Relaxed structures from a DFT study of an adlayer of CHC on Al/Rh-terminated RhAl(110)

They can include metastable forms and reference structures, such as a clean host or a free molecule. Learned potentials proposed many of the starting structures, and made any amorphous part.

A slab (Al32C18H9Rh32), relaxed in rev-vdW-DF2 with the first 32 atoms held:
91
Lattice="10.3569 0 0 -3.4523 9.7646 0 0 0 25" pbc="T T F"
Rh 0.863 1.221 6
Al 3.452 1.221 6
Rh 6.042 1.221 6
Al 8.631 1.221 6
Al 0 3.662 6
Rh 2.589 3.662 6
Al 5.178 3.662 6
Rh 7.768 3.662 6
Rh -0.863 6.103 6
Al 1.726 6.103 6
Rh 4.315 6.103 6
Al 6.905 6.103 6
Al -1.726 8.544 6
Rh 0.863 8.544 6
Al 3.452 8.544 6
Rh 6.042 8.544 6
Al 0 0 8.114
Rh 2.589 0 8.114
Al 5.178 0 8.114
Rh 7.768 0 8.114
Rh -0.863 2.441 8.114
Al 1.726 2.441 8.114
Rh 4.315 2.441 8.114
Al 6.905 2.441 8.114
Al -1.726 4.882 8.114
Rh 0.863 4.882 8.114
Al 3.452 4.882 8.114
Rh 6.042 4.882 8.114
Rh -2.589 7.324 8.114
Al 0 7.324 8.114
Rh 2.589 7.324 8.114
Al 5.179 7.324 8.114
Rh 0.903 1.184 10.244
Al 3.477 1.196 10.244
Rh 6.008 1.245 10.227
Al 8.61 1.228 10.185
Al 0.001 3.625 10.186
Al 5.19 3.69 10.194
Rh 7.752 3.658 10.177
Rh 4.256 6.146 10.224
Al 6.922 6.113 10.166
Al -1.73 8.498 10.197
Al 3.448 8.606 10.203
Rh 6.055 8.554 10.193
Rh 2.591 3.643 10.29
Rh -0.819 6.077 10.274
Al 1.728 6.091 10.291
Rh 0.852 8.525 10.273
Rh 9.419 2.447 12.206
Rh 6.057 5.04 12.174
Rh 7.776 0.196 12.279
Al 8.615 4.779 12.346
Rh 7.692 7.258 12.322
Al 5.156 0.164 12.401
Al 1.982 2.241 12.354
Al 3.418 5.036 12.419
Al 0.057 7.192 12.409
Al 5.21 7.44 12.358
Rh 2.815 7.613 12.416
Rh -0.995 9.456 12.416
Al 6.887 9.759 12.421
Rh 4.665 2.739 12.466
Rh 0.722 4.533 12.453
Al 7.053 2.494 13.217
C 3.679 1.267 13.429
C 1.898 6.143 13.41
C 0.666 2.706 13.692
C 7.466 5.518 13.735
C 6.448 6.36 13.927
C -0.401 3.394 14.041
C 4.205 3.871 14.038
C -1.28 8.067 13.955
C 2.52 8.787 14.019
C 5.406 9.743 13.96
C 0.773 5.971 14.05
C 2.662 0.941 14.153
H 5.96 6.748 14.827
H -0.957 3.741 14.91
C 6.148 9.622 14.94
C 3.743 4.524 14.978
H 0.316 5.91 15.028
H 2.165 0.893 15.109
C 2.207 9.347 15.073
C 7.093 2.679 15.165
C -1.252 7.92 15.19
H 3.424 5.109 15.819
H 6.752 9.513 15.819
H 5.497 0.176 15.951
H -1.277 7.662 16.231
C 7.135 2.814 16.38
H 7.16 2.933 17.445

A slab (Al32C18H9Rh32), relaxed in rev-vdW-DF2 with the first 32 atoms held:
91
Lattice="10.3569 0 0 -3.4523 9.7646 0 0 0 25" pbc="T T F"
Rh 0.863 1.221 6
Al 3.452 1.221 6
Rh 6.042 1.221 6
Al 8.631 1.221 6
Al 0 3.662 6
Rh 2.589 3.662 6
Al 5.178 3.662 6
Rh 7.768 3.662 6
Rh -0.863 6.103 6
Al 1.726 6.103 6
Rh 4.315 6.103 6
Al 6.905 6.103 6
Al -1.726 8.544 6
Rh 0.863 8.544 6
Al 3.452 8.544 6
Rh 6.042 8.544 6
Al 0 0 8.114
Rh 2.589 0 8.114
Al 5.178 0 8.114
Rh 7.768 0 8.114
Rh -0.863 2.441 8.114
Al 1.726 2.441 8.114
Rh 4.315 2.441 8.114
Al 6.905 2.441 8.114
Al -1.726 4.882 8.114
Rh 0.863 4.882 8.114
Al 3.452 4.882 8.114
Rh 6.042 4.882 8.114
Rh -2.589 7.324 8.114
Al 0 7.324 8.114
Rh 2.589 7.324 8.114
Al 5.179 7.324 8.114
Rh 0.86 1.21 10.193
Al 3.465 1.238 10.226
Al 8.617 1.197 10.215
Al -0.002 3.644 10.184
Rh 2.604 3.645 10.217
Al 5.178 3.656 10.211
Rh 7.767 3.651 10.221
Al 1.733 6.119 10.203
Rh 4.316 6.123 10.213
Al 6.922 6.105 10.199
Al -1.72 8.541 10.219
Rh 0.874 8.547 10.244
Al 3.434 8.547 10.224
Rh 6.087 8.536 10.236
Rh 6.007 1.232 10.252
Rh -0.871 6.11 10.258
Rh 0.866 4.849 12.201
Rh 6.051 4.925 12.229
Rh 4.315 9.7 12.241
Rh 2.596 0.048 12.261
Rh -0.85 2.414 12.292
Al 3.456 4.91 12.328
Rh 2.591 7.24 12.35
Al 1.668 2.322 12.392
Al 7.014 2.399 12.387
Rh 4.336 2.56 12.385
Al -1.68 4.753 12.392
Rh -2.569 7.277 12.403
Al -0.042 7.371 12.401
Al 5.232 7.437 12.353
Al 10.327 0.041 12.502
Al 5.032 0.054 12.598
C 1.889 4.061 13.642
C 5.034 5.754 13.675
C 5.641 2.683 13.922
C 2.956 3.323 13.924
C -1.935 6.132 13.921
C 3.976 6.522 13.911
C 1.33 7.305 13.947
C 7.039 8.319 13.993
C 2.9 9.707 14.011
C 2.826 0.294 14.232
C -0.642 2.256 14.278
C 4.077 9.626 14.448
C -1.602 5.326 14.793
C 6.391 2.814 14.892
H 3.292 2.957 14.897
H 3.628 6.916 14.87
C 0.768 7.341 15.041
C 6.932 8.659 15.171
H 4.862 9.64 15.184
C 2.956 0.465 15.441
C -0.464 2.184 15.493
H -1.22 4.606 15.497
H 7.075 2.859 15.718
H 0.245 7.419 15.972
H 6.873 8.999 16.186
H 3.08 0.584 16.499
H -0.24 2.114 16.54

A slab (Al32C18H9Rh32), relaxed in rev-vdW-DF2 with the first 32 atoms held:
91
Lattice="10.3569 0 0 -3.4523 9.7646 0 0 0 25" pbc="T T F"
Rh 0.863 1.221 6
Al 3.452 1.221 6
Rh 6.042 1.221 6
Al 8.631 1.221 6
Al 0 3.662 6
Rh 2.589 3.662 6
Al 5.178 3.662 6
Rh 7.768 3.662 6
Rh -0.863 6.103 6
Al 1.726 6.103 6
Rh 4.315 6.103 6
Al 6.905 6.103 6
Al -1.726 8.544 6
Rh 0.863 8.544 6
Al 3.452 8.544 6
Rh 6.042 8.544 6
Al 0 0 8.114
Rh 2.589 0 8.114
Al 5.178 0 8.114
Rh 7.768 0 8.114
Rh -0.863 2.441 8.114
Al 1.726 2.441 8.114
Rh 4.315 2.441 8.114
Al 6.905 2.441 8.114
Al -1.726 4.882 8.114
Rh 0.863 4.882 8.114
Al 3.452 4.882 8.114
Rh 6.042 4.882 8.114
Rh -2.589 7.324 8.114
Al 0 7.324 8.114
Rh 2.589 7.324 8.114
Al 5.179 7.324 8.114
Al 6.917 6.093 10.147
Al 3.475 1.222 10.217
Al 8.598 1.207 10.224
Al -0.006 3.608 10.187
Rh 7.76 3.64 10.177
Al 5.193 3.695 10.18
Rh 4.266 6.137 10.209
Al -1.705 8.508 10.21
Al 3.451 8.611 10.181
Rh 6.03 8.576 10.204
Rh 0.924 1.17 10.268
Rh 6.025 1.249 10.274
Rh 2.568 3.658 10.278
Rh -0.811 6.064 10.251
Al 1.722 6.096 10.268
Rh 0.871 8.535 10.297
Rh 9.414 2.416 12.22
Rh 6.098 4.989 12.182
Rh 7.717 7.222 12.194
Al 8.615 4.764 12.347
Al 5.268 7.332 12.307
Al 5.015 0.238 12.355
Al 1.95 2.246 12.359
Rh 4.581 2.783 12.424
Al 3.385 5.041 12.364
Al 0.015 7.18 12.386
Rh 2.868 7.591 12.389
Al -3.399 9.686 12.379
Rh 7.846 0.054 12.526
Rh 0.697 4.544 12.478
Rh -0.979 9.412 12.545
Al 6.982 2.506 13.127
C 1.796 6.262 13.364
C 3.628 1.351 13.462
C 0.674 2.747 13.727
C 7.513 5.589 13.728
C 2.607 9.304 13.812
C 6.502 6.435 13.914
C 9.169 0.272 14.034
C 4.202 3.97 13.997
C -0.42 3.386 14.068
C 0.808 5.91 14.115
C -1.012 8.19 14.15
C 3.603 8.513 14.144
C 2.65 0.989 14.216
H 6.052 6.81 14.84
H -1.011 3.72 14.918
C 3.777 4.593 14.974
H 4.156 8.182 15.016
C 9.833 0.146 15.065
C 7.024 2.597 15.077
H 0.343 5.843 15.085
H 2.153 0.972 15.172
C -1.056 7.902 15.35
H 3.47 5.136 15.846
H 0.069 0.115 15.957
C 7.043 2.649 16.299
H -1.121 7.559 16.363
H 7.041 2.687 17.37

A slab (Al32C18H9Rh32), relaxed in rev-vdW-DF2 with the first 32 atoms held:
91
Lattice="10.3569 0 0 -3.4523 9.7646 0 0 0 25" pbc="T T F"
Rh 0.863 1.221 6
Al 3.452 1.221 6
Rh 6.042 1.221 6
Al 8.631 1.221 6
Al 0 3.662 6
Rh 2.589 3.662 6
Al 5.178 3.662 6
Rh 7.768 3.662 6
Rh -0.863 6.103 6
Al 1.726 6.103 6
Rh 4.315 6.103 6
Al 6.905 6.103 6
Al -1.726 8.544 6
Rh 0.863 8.544 6
Al 3.452 8.544 6
Rh 6.042 8.544 6
Al 0 0 8.114
Rh 2.589 0 8.114
Al 5.178 0 8.114
Rh 7.768 0 8.114
Rh -0.863 2.441 8.114
Al 1.726 2.441 8.114
Rh 4.315 2.441 8.114
Al 6.905 2.441 8.114
Al -1.726 4.882 8.114
Rh 0.863 4.882 8.114
Al 3.452 4.882 8.114
Rh 6.042 4.882 8.114
Rh -2.589 7.324 8.114
Al 0 7.324 8.114
Rh 2.589 7.324 8.114
Al 5.179 7.324 8.114
Al 6.9 6.1 10.15
Al 3.466 1.219 10.231
Rh 6.013 1.231 10.22
Al 8.591 1.228 10.233
Al 0.016 3.627 10.184
Al 5.213 3.691 10.189
Rh 7.763 3.658 10.183
Rh -0.834 6.069 10.238
Rh 4.267 6.127 10.216
Al -1.739 8.527 10.205
Al 3.435 8.6 10.226
Rh 6.017 8.581 10.178
Rh 0.906 1.19 10.268
Rh 2.626 3.645 10.272
Al 1.727 6.101 10.328
Rh 0.829 8.554 10.276
Rh 9.425 2.484 12.226
Rh 6.095 5.02 12.209
Rh 7.63 7.275 12.179
Al 5.069 0.156 12.341
Al 5.174 7.409 12.318
Rh 7.734 0.205 12.416
Al 1.954 2.285 12.366
Rh 4.713 2.71 12.437
Rh 0.775 4.588 12.389
Al -1.703 4.818 12.384
Al 3.525 4.952 12.433
Al -0.167 7.284 12.35
Rh 2.772 7.562 12.375
Al 6.839 9.755 12.425
Rh -1.087 9.501 12.541
Al 7.071 2.554 13.305
C 1.211 6.471 13.341
C 3.663 1.324 13.437
C 0.651 2.826 13.703
C 7.533 5.657 13.734
C 2.212 5.735 13.806
C 6.489 6.462 13.905
C 2.726 9.015 13.863
C 8.914 0.014 14.022
C -0.361 3.603 14.035
C 4.554 3.792 14.115
C 2.664 1.061 14.208
C -1.039 8.296 14.15
H 2.421 5.447 14.841
H 5.965 6.842 14.787
H -0.901 3.947 14.915
C 2.343 9.431 14.968
C 6.24 9.625 14.966
H 2.175 1.096 15.168
C 7.291 2.665 15.248
C 4.478 4.12 15.298
C -0.926 7.853 15.294
H 6.903 9.472 15.796
H 5.553 0.129 15.906
H 4.487 4.455 16.316
H -0.859 7.374 16.251
C 7.532 2.712 16.445
H 7.731 2.748 17.498

A slab (Al32C20H10Rh32), relaxed in rev-vdW-DF2 with the first 32 atoms held:
94
Lattice="10.3569 0 0 -3.4523 9.7646 0 0 0 25" pbc="T T F"
Rh 0.863 1.221 6
Al 3.452 1.221 6
Rh 6.042 1.221 6
Al 8.631 1.221 6
Al 0 3.662 6
Rh 2.589 3.662 6
Al 5.178 3.662 6
Rh 7.768 3.662 6
Rh -0.863 6.103 6
Al 1.726 6.103 6
Rh 4.315 6.103 6
Al 6.905 6.103 6
Al -1.726 8.544 6
Rh 0.863 8.544 6
Al 3.452 8.544 6
Rh 6.042 8.544 6
Al 0 0 8.114
Rh 2.589 0 8.114
Al 5.178 0 8.114
Rh 7.768 0 8.114
Rh -0.863 2.441 8.114
Al 1.726 2.441 8.114
Rh 4.315 2.441 8.114
Al 6.905 2.441 8.114
Al -1.726 4.882 8.114
Rh 0.863 4.882 8.114
Al 3.452 4.882 8.114
Rh 6.042 4.882 8.114
Rh -2.589 7.324 8.114
Al 0 7.324 8.114
Rh 2.589 7.324 8.114
Al 5.179 7.324 8.114
Al 3.454 1.2 10.228
Al 8.633 1.2 10.228
Al 0.036 3.688 10.203
Al 5.214 3.688 10.203
Rh -0.844 6.122 10.199
Al 1.718 6.123 10.219
Rh 4.336 6.121 10.202
Al 6.896 6.122 10.218
Al -1.777 8.509 10.161
Al 3.402 8.509 10.161
Rh 0.832 8.565 10.184
Rh 6.01 8.565 10.183
Rh 0.845 1.25 10.293
Rh 6.023 1.25 10.294
Rh 2.623 3.634 10.274
Rh 7.801 3.634 10.275
Al -1.719 4.979 12.28
Al 3.456 4.978 12.282
Rh 2.44 7.278 12.306
Rh 7.619 7.281 12.298
Rh -0.993 9.362 12.33
Rh 4.185 9.362 12.329
Al 1.562 9.749 12.31
Al 6.741 9.749 12.311
Al 1.956 2.254 12.351
Al 7.136 2.251 12.352
Rh 0.818 4.955 12.369
Rh 6.001 4.956 12.381
Rh -0.682 2.767 12.528
Rh 4.496 2.77 12.527
Al -0.069 7.221 13.224
Al 5.107 7.223 13.228
C 3.465 0.954 13.41
C 8.645 0.951 13.413
C 1.042 3.219 13.751
C 6.218 3.212 13.752
C 2.32 5.874 13.819
C 7.474 5.859 13.807
C -2.319 9.115 13.846
C 2.855 9.11 13.844
C 0.055 4.025 14.113
C 5.234 4.021 14.117
C 3.436 1.958 14.21
C 8.616 1.955 14.211
C -2.909 9.346 14.912
C 2.268 9.342 14.911
H -0.416 4.462 14.99
H 4.764 4.458 14.994
C 2.52 5.611 15.016
C 7.693 5.623 15.008
H 3.279 2.392 15.185
H 8.46 2.39 15.187
C -0.119 7.252 15.199
C 5.063 7.257 15.203
H 1.67 9.347 15.802
H 6.849 9.349 15.802
H 2.706 5.491 16.064
H 7.908 5.547 16.054
C -0.137 7.315 16.421
C 5.044 7.319 16.424
H -0.166 7.374 17.491
H 5.016 7.376 17.495

A slab (Al32C20H10Rh32), relaxed in rev-vdW-DF2 with the first 32 atoms held:
94
Lattice="10.3569 0 0 -3.4523 9.7646 0 0 0 25" pbc="T T F"
Rh 0.863 1.221 6
Al 3.452 1.221 6
Rh 6.042 1.221 6
Al 8.631 1.221 6
Al 0 3.662 6
Rh 2.589 3.662 6
Al 5.178 3.662 6
Rh 7.768 3.662 6
Rh -0.863 6.103 6
Al 1.726 6.103 6
Rh 4.315 6.103 6
Al 6.905 6.103 6
Al -1.726 8.544 6
Rh 0.863 8.544 6
Al 3.452 8.544 6
Rh 6.042 8.544 6
Al 0 0 8.114
Rh 2.589 0 8.114
Al 5.178 0 8.114
Rh 7.768 0 8.114
Rh -0.863 2.441 8.114
Al 1.726 2.441 8.114
Rh 4.315 2.441 8.114
Al 6.905 2.441 8.114
Al -1.726 4.882 8.114
Rh 0.863 4.882 8.114
Al 3.452 4.882 8.114
Rh 6.042 4.882 8.114
Rh -2.589 7.324 8.114
Al 0 7.324 8.114
Rh 2.589 7.324 8.114
Al 5.179 7.324 8.114
Al 3.467 1.202 10.243
Al 8.645 1.202 10.243
Al 0.013 3.682 10.202
Al 5.191 3.682 10.202
Rh -0.877 6.132 10.177
Al 1.712 6.135 10.22
Rh 4.301 6.132 10.177
Al 6.891 6.135 10.22
Al -1.77 8.507 10.181
Al 3.408 8.507 10.181
Rh 0.855 8.557 10.192
Rh 6.034 8.556 10.192
Rh 0.862 1.242 10.291
Rh 6.041 1.243 10.291
Rh 2.614 3.635 10.257
Rh 7.793 3.635 10.257
Rh 0.736 4.986 12.232
Rh 5.915 4.986 12.233
Al 5.03 0.014 12.318
Al 10.209 0.014 12.318
Al 3.377 4.96 12.328
Al 8.556 4.96 12.328
Rh -0.943 9.325 12.338
Rh 4.236 9.325 12.338
Al 1.972 2.252 12.358
Al 7.151 2.252 12.359
Rh 2.397 7.266 12.383
Rh 7.575 7.266 12.383
Rh -0.678 2.747 12.522
Rh 4.501 2.747 12.522
Al -0.042 7.187 13.338
Al 5.137 7.187 13.339
C 3.461 0.937 13.454
C 8.64 0.937 13.454
C 1.09 3.329 13.687
C 6.269 3.329 13.687
C -2.319 9.078 13.818
C 2.859 9.079 13.817
C 2.675 6.095 13.995
C 7.853 6.095 13.996
C 0.117 4.125 14.072
C 5.296 4.125 14.072
C 3.447 1.953 14.235
C 8.627 1.953 14.235
C -2.874 9.369 14.891
C 2.302 9.369 14.889
H -0.356 4.552 14.951
H 4.823 4.552 14.952
C 2.701 5.595 15.121
C 7.878 5.597 15.122
H 3.302 2.409 15.203
H 8.482 2.409 15.203
C 0.002 7.326 15.304
C 5.18 7.327 15.305
H 1.735 9.43 15.798
H 6.917 9.43 15.8
H 2.717 5.212 16.122
H 7.896 5.216 16.123
C 0.025 7.441 16.521
C 5.202 7.444 16.522
H 0.035 7.537 17.589
H 5.21 7.54 17.589

A slab (Al32C20H10Rh32), relaxed in rev-vdW-DF2 with the first 32 atoms held:
94
Lattice="10.3569 0 0 -3.4523 9.7646 0 0 0 25" pbc="T T F"
Rh 0.863 1.221 6
Al 3.452 1.221 6
Rh 6.042 1.221 6
Al 8.631 1.221 6
Al 0 3.662 6
Rh 2.589 3.662 6
Al 5.178 3.662 6
Rh 7.768 3.662 6
Rh -0.863 6.103 6
Al 1.726 6.103 6
Rh 4.315 6.103 6
Al 6.905 6.103 6
Al -1.726 8.544 6
Rh 0.863 8.544 6
Al 3.452 8.544 6
Rh 6.042 8.544 6
Al 0 0 8.114
Rh 2.589 0 8.114
Al 5.178 0 8.114
Rh 7.768 0 8.114
Rh -0.863 2.441 8.114
Al 1.726 2.441 8.114
Rh 4.315 2.441 8.114
Al 6.905 2.441 8.114
Al -1.726 4.882 8.114
Rh 0.863 4.882 8.114
Al 3.452 4.882 8.114
Rh 6.042 4.882 8.114
Rh -2.589 7.324 8.114
Al 0 7.324 8.114
Rh 2.589 7.324 8.114
Al 5.179 7.324 8.114
Al 3.464 1.199 10.239
Al 8.634 1.204 10.232
Al 0.032 3.696 10.213
Al 5.195 3.675 10.19
Rh -0.849 6.116 10.212
Al 1.706 6.123 10.227
Rh 4.304 6.129 10.167
Al 6.898 6.136 10.207
Al -1.77 8.507 10.184
Al 3.402 8.508 10.163
Rh 0.834 8.566 10.182
Rh 6.028 8.557 10.193
Rh 6.035 1.244 10.289
Rh 0.848 1.251 10.297
Rh 2.61 3.634 10.271
Rh 7.802 3.636 10.257
Rh 5.93 4.978 12.21
Al 10.194 0.008 12.306
Al 7.115 2.292 12.343
Al 3.441 4.966 12.28
Al 8.55 4.98 12.328
Rh 2.442 7.293 12.296
Rh 4.21 9.346 12.325
Rh -0.966 9.353 12.346
Al 1.578 9.759 12.327
Al 1.99 2.22 12.362
Rh 0.806 4.984 12.426
Rh 7.578 7.268 12.363
Rh 4.507 2.744 12.527
Rh -0.697 2.792 12.515
Al 5.128 7.194 13.229
C 8.612 0.981 13.393
Al -0.082 7.231 13.354
C 3.502 0.927 13.47
C 1.046 3.183 13.731
C 6.259 3.369 13.703
C 2.236 5.843 13.797
C -2.334 9.143 13.831
C 2.895 9.104 13.845
C 7.901 6.137 14.004
C 0.079 3.99 14.131
C 5.258 4.145 14.062
C 8.572 1.984 14.192
C 3.487 1.94 14.254
H 4.783 4.576 14.938
C -2.949 9.41 14.877
C 2.349 9.363 14.927
H -0.387 4.41 15.018
C 2.5 5.655 15.001
C 7.92 5.627 15.124
H 3.338 2.404 15.218
H 8.406 2.415 15.168
C 5.081 7.207 15.204
C 0.002 7.419 15.315
H 1.782 9.402 15.837
H 6.792 9.436 15.755
H 2.8 5.69 16.029
H 7.929 5.242 16.125
C 5.112 7.257 16.426
C 0.001 7.557 16.529
H 5.136 7.307 17.497
H -0.012 7.671 17.595

A slab (Al32C20H10Rh32), relaxed in rev-vdW-DF2 with the first 32 atoms held:
94
Lattice="10.3569 0 0 -3.4523 9.7646 0 0 0 25" pbc="T T F"
Rh 0.863 1.221 6
Al 3.452 1.221 6
Rh 6.042 1.221 6
Al 8.631 1.221 6
Al 0 3.662 6
Rh 2.589 3.662 6
Al 5.178 3.662 6
Rh 7.768 3.662 6
Rh -0.863 6.103 6
Al 1.726 6.103 6
Rh 4.315 6.103 6
Al 6.905 6.103 6
Al -1.726 8.544 6
Rh 0.863 8.544 6
Al 3.452 8.544 6
Rh 6.042 8.544 6
Al 0 0 8.114
Rh 2.589 0 8.114
Al 5.178 0 8.114
Rh 7.768 0 8.114
Rh -0.863 2.441 8.114
Al 1.726 2.441 8.114
Rh 4.315 2.441 8.114
Al 6.905 2.441 8.114
Al -1.726 4.882 8.114
Rh 0.863 4.882 8.114
Al 3.452 4.882 8.114
Rh 6.042 4.882 8.114
Rh -2.589 7.324 8.114
Al 0 7.324 8.114
Rh 2.589 7.324 8.114
Al 5.179 7.324 8.114
Al -1.686 8.59 10.135
Rh 0.859 1.226 10.231
Al 3.442 1.203 10.162
Rh 6.103 1.173 10.241
Al 8.632 1.208 10.21
Al 5.167 3.625 10.232
Al -0.023 3.671 10.195
Rh -0.843 6.105 10.242
Al 1.728 6.104 10.201
Rh 0.878 8.543 10.208
Al 3.486 8.526 10.195
Rh 6.027 8.542 10.244
Rh 2.541 3.678 10.254
Rh 7.721 3.681 10.251
Rh 4.364 6.053 10.27
Al 6.938 6.107 10.257
Rh 4.281 2.256 12.171
Rh 2.673 7.292 12.198
Rh -2.363 7.618 12.25
Rh 2.743 0.007 12.338
Rh 9.462 2.453 12.271
Al -1.684 4.856 12.321
Al -0.033 0.124 12.429
Al 6.911 2.362 12.426
Al 1.523 2.552 12.445
Al 3.396 4.825 12.437
Rh 0.837 4.96 12.36
Al 5.352 7.135 12.395
Rh 4.368 9.656 12.416
Al 1.818 9.704 12.483
Rh 5.771 4.532 12.643
Al 0.134 7.409 12.568
C 7.155 6.133 13.27
C 2.771 1.79 13.647
C -2.157 8.982 13.806
C 3.836 1.066 13.942
C -0.247 5.73 13.9
C 4.95 8.483 13.932
C 6.987 0.91 13.969
C 2.03 4.563 13.962
C 7.357 5.062 13.98
C 1.925 7.933 13.97
C -0.718 2.542 14.267
C 5.192 4.146 14.489
C 5.162 7.668 14.832
H 4.327 0.727 14.852
H 7.717 4.531 14.854
C -2.588 9.404 14.897
C -0.564 6.239 14.975
C 6.78 1.367 15.092
C 1.674 8.197 15.147
C 2.283 4.451 15.159
C -0.618 2.644 15.486
H 5.312 6.926 15.596
C 5.098 4.043 15.711
H 0.506 0.092 15.801
H -0.965 6.723 15.844
H 6.583 1.834 16.035
H 2.501 4.303 16.195
H 1.47 8.428 16.174
H -0.521 2.737 16.549
H 4.938 3.919 16.763

A slab (Al32C22H11Rh32), relaxed in rev-vdW-DF2 with the first 32 atoms held:
97
Lattice="10.3569 0 0 -3.4523 9.7646 0 0 0 25" pbc="T T F"
Rh 0.863 1.221 6
Al 3.452 1.221 6
Rh 6.042 1.221 6
Al 8.631 1.221 6
Al 0 3.662 6
Rh 2.589 3.662 6
Al 5.178 3.662 6
Rh 7.768 3.662 6
Rh -0.863 6.103 6
Al 1.726 6.103 6
Rh 4.315 6.103 6
Al 6.905 6.103 6
Al -1.726 8.544 6
Rh 0.863 8.544 6
Al 3.452 8.544 6
Rh 6.042 8.544 6
Al 0 0 8.114
Rh 2.589 0 8.114
Al 5.178 0 8.114
Rh 7.768 0 8.114
Rh -0.863 2.441 8.114
Al 1.726 2.441 8.114
Rh 4.315 2.441 8.114
Al 6.905 2.441 8.114
Al -1.726 4.882 8.114
Rh 0.863 4.882 8.114
Al 3.452 4.882 8.114
Rh 6.042 4.882 8.114
Rh -2.589 7.324 8.114
Al 0 7.324 8.114
Rh 2.589 7.324 8.114
Al 5.179 7.324 8.114
Al 3.436 1.262 10.149
Rh 0.836 1.232 10.165
Rh 6.054 1.187 10.245
Al 8.64 1.221 10.188
Al 5.146 3.61 10.17
Al 0.014 3.654 10.243
Rh 2.558 3.704 10.22
Rh 7.759 3.675 10.216
Al 1.723 6.104 10.22
Rh 0.905 8.509 10.235
Al 3.477 8.528 10.198
Al -1.705 8.562 10.166
Rh -0.872 6.105 10.282
Rh 4.323 6.098 10.265
Al 6.898 6.092 10.291
Rh 6.057 8.525 10.255
Rh 2.683 0.107 12.132
Rh 9.413 2.471 12.298
Rh 5.766 4.558 12.346
Rh 2.65 7.338 12.324
Rh 4.351 9.763 12.289
Al 0.089 0.194 12.37
Rh 4.14 2.372 12.362
Al 6.884 2.39 12.367
Al 3.348 4.839 12.398
Rh 0.823 4.943 12.407
Al 8.607 4.872 12.359
Al 5.348 7.326 12.439
Rh -2.382 7.706 12.442
Al 5.202 0.009 12.462
Al 0.042 7.41 12.557
C 6.977 6.167 13.235
C 2.483 1.569 13.573
Al 1.023 2.752 13.824
C 3.856 6.694 13.811
C 5.555 9.237 13.827
C 6.773 0.83 13.853
C 3.644 0.96 13.856
C 7.157 5.045 13.886
C -0.377 5.587 13.928
C 1.605 8.003 13.936
C 4.929 3.507 13.972
C 1.962 4.578 14.043
C 9.4 2.506 14.291
C -1.858 8.297 14.254
H 4.141 0.69 14.79
H 7.258 4.562 14.852
C 4.476 6.579 14.871
C 6.618 1.156 15.033
C 5.868 9.184 15.017
C -0.67 5.773 15.109
C 1.323 8.114 15.13
C 4.965 3.476 15.218
C 2.146 4.249 15.226
C -1.686 8.606 15.432
C -0.525 2.543 15.465
H 5.084 6.366 15.727
H 6.191 9.099 16.033
H 6.513 1.432 16.062
H -1.028 6.021 16.087
H 1.037 8.238 16.154
H 4.975 3.486 16.289
H 2.394 4.111 16.26
H -1.517 8.947 16.433
H -0.456 2.608 16.536

A slab (Al32C22H11Rh32), relaxed in rev-vdW-DF2 with the first 32 atoms held:
97
Lattice="10.3569 0 0 -3.4523 9.7646 0 0 0 25" pbc="T T F"
Rh 0.863 1.221 6
Al 3.452 1.221 6
Rh 6.042 1.221 6
Al 8.631 1.221 6
Al 0 3.662 6
Rh 2.589 3.662 6
Al 5.178 3.662 6
Rh 7.768 3.662 6
Rh -0.863 6.103 6
Al 1.726 6.103 6
Rh 4.315 6.103 6
Al 6.905 6.103 6
Al -1.726 8.544 6
Rh 0.863 8.544 6
Al 3.452 8.544 6
Rh 6.042 8.544 6
Al 0 0 8.114
Rh 2.589 0 8.114
Al 5.178 0 8.114
Rh 7.768 0 8.114
Rh -0.863 2.441 8.114
Al 1.726 2.441 8.114
Rh 4.315 2.441 8.114
Al 6.905 2.441 8.114
Al -1.726 4.882 8.114
Rh 0.863 4.882 8.114
Al 3.452 4.882 8.114
Rh 6.042 4.882 8.114
Rh -2.589 7.324 8.114
Al 0 7.324 8.114
Rh 2.589 7.324 8.114
Al 5.179 7.324 8.114
Al 3.46 1.241 10.149
Rh 0.851 1.247 10.203
Rh 6.064 1.184 10.246
Al 8.634 1.212 10.183
Al 5.143 3.605 10.172
Al -0.028 3.688 10.183
Rh 7.746 3.677 10.202
Al 1.726 6.113 10.217
Rh 0.914 8.502 10.234
Al 3.484 8.52 10.198
Al -1.698 8.569 10.169
Rh 2.542 3.694 10.273
Rh -0.887 6.119 10.27
Rh 4.32 6.083 10.271
Al 6.897 6.093 10.291
Rh 6.068 8.53 10.252
Rh 2.733 0.063 12.14
Rh 9.421 2.48 12.238
Rh 5.785 4.553 12.34
Rh 0.809 4.963 12.328
Rh 2.662 7.327 12.328
Rh 4.361 9.746 12.284
Rh 4.199 2.337 12.352
Al 6.913 2.387 12.39
Al 8.617 4.854 12.364
Al 5.359 7.325 12.443
Rh -2.388 7.711 12.43
Al 0.059 0.178 12.453
Al 1.481 2.583 12.454
Al 3.382 4.858 12.541
Al 1.784 9.754 12.472
Al 0.045 7.417 12.629
C 7 6.163 13.238
C 2.522 1.557 13.653
C 6.762 0.818 13.837
C 3.867 6.666 13.813
C 5.532 9.206 13.846
C 3.665 0.952 13.924
C 1.892 4.382 13.945
C 7.172 5.048 13.893
C -0.306 5.634 13.878
C 4.965 3.53 13.968
C 1.65 7.999 13.958
C -0.88 2.552 14.242
C -1.852 8.278 14.245
H 4.195 0.646 14.825
H 7.329 4.521 14.828
C 4.493 6.574 14.873
C 6.689 1.208 15.006
C 5.895 9.251 15.022
C 2.153 4.2 15.131
C -0.635 5.752 15.058
C 4.99 3.491 15.213
C 1.376 8.104 15.154
C -1.675 8.562 15.428
C -0.862 2.624 15.469
H 5.101 6.399 15.738
H 6.663 1.54 16.022
H -1.012 5.915 16.046
H 6.243 9.279 16.032
H 2.395 3.976 16.149
H 1.098 8.212 16.182
H 4.929 3.432 16.281
H -1.507 8.896 16.432
H -0.798 2.667 16.537
